Relaxed structures: Fm-3m Au(111) on Pbca HfO2(011)

8 cells of Au(111) on 1 of HfO2(011), with [1-21] along [100]; the film is strained by +0.0% and −3.3% in the plane and +2.2% along its normal. The learned potential PET-MAD placed the film on the substrate, for up to three pairs of terminations. DFT then relaxed up to 6 Å on each side of the interface, with the rest of the substrate held and the rest of the film rigid, and the same atoms of each slab alone.

The strained slab of Fm-3m Au(111) alone (Au40), relaxed in r2SCAN+rVV10:
40
Lattice="5.037 0 0 0 11.2489 0 0 0 23.04" pbc="T T F"
Au 4.438 0.308 6.69
Au 1.919 1.714 6.69
Au 4.438 3.12 6.69
Au 1.919 4.526 6.69
Au 4.437 5.932 6.691
Au 1.918 7.338 6.691
Au 4.437 8.745 6.69
Au 1.919 10.15 6.69
Au 2.775 0.317 9.136
Au 0.256 1.723 9.135
Au 2.775 3.129 9.136
Au 0.256 4.535 9.136
Au 2.775 5.941 9.136
Au 0.256 7.348 9.136
Au 2.775 8.754 9.136
Au 0.257 10.16 9.136
Au 1.109 0.327 11.524
Au 3.628 1.733 11.524
Au 1.109 3.139 11.524
Au 3.628 4.545 11.524
Au 1.109 5.951 11.524
Au 3.628 7.357 11.524
Au 1.109 8.764 11.524
Au 3.628 10.17 11.524
Au 4.47 0.321 13.953
Au 1.952 1.728 13.953
Au 4.47 3.134 13.953
Au 1.952 4.54 13.953
Au 4.47 5.946 13.953
Au 1.952 7.352 13.953
Au 4.47 8.758 13.953
Au 1.952 10.164 13.953
Au 2.794 0.322 16.445
Au 0.276 1.728 16.445
Au 2.794 3.134 16.445
Au 0.276 4.54 16.445
Au 2.794 5.946 16.445
Au 0.276 7.352 16.445
Au 2.794 8.758 16.445
Au 0.276 10.165 16.445
